Relaxed surfaces of CuHgInCdS4 (I-4)

Miller indices refer to the conventional cell with roughly a = 5.8 Å, c = 11.0 Å. A slab's termination, or an adsorbate's site, needn't be the most stable one. Unless it was free, the lattice is the bulk crystal's, which may come from another functional.

A (102) slab (6 Cd, 6 Cu, 6 Hg, 6 In and 24 S atoms), relaxed in r2SCAN+rVV10 with the first 16 atoms held:
48
Lattice="5.6445 0 0 0 16.1607 0 0 0 24.7688" pbc="T T F"
S 4.325 0.006 11.229
S 4.142 7.991 11.327
Hg 2.822 2.069 11.366
S 4.165 4.243 11.39
Cu 2.822 6.109 11.366
Cd 2.822 10.149 11.366
In 2.822 14.189 11.366
S 4.302 12.196 11.52
S 1.502 6.114 13.249
S 1.32 14.099 13.346
Cd 0 0.097 13.386
In 0 4.137 13.386
Hg 0 8.178 13.386
S 1.343 10.352 13.409
Cu 0 12.218 13.386
S 1.479 2.144 13.54
S 4.196 11.951 7.011
S 4.21 3.936 7.185
S 4.36 8.241 7.218
S 4.434 16.092 7.219
Cd 3.122 14.012 7.719
Hg 3.202 6.187 7.808
Cu 3.282 10.098 7.816
In 3.181 1.848 7.87
S 1.521 10.132 9.217
Hg 5.416 12.068 9.162
Cu 5.521 16.082 9.236
S 1.234 1.83 9.331
Cd 5.639 4.066 9.297
In 0.002 8.187 9.323
S 1.3 14.257 9.399
S 1.411 6.112 9.546
S 4.247 12.198 15.202
S 4.103 4.029 15.344
S 4.09 0.325 15.404
In 2.798 10.144 15.443
Cu 2.679 2.206 15.53
Cd 2.753 6.234 15.522
Hg 2.799 14.239 15.484
S 4.353 8.221 15.571
In 0.362 0.339 16.91
Cu 0.508 8.281 16.929
Hg 0.317 4.445 16.981
Cd 0.335 12.231 16.958
S 1.596 2.263 17.533
S 1.527 10.183 17.534
S 1.374 14.404 17.631
S 1.468 6.441 17.66
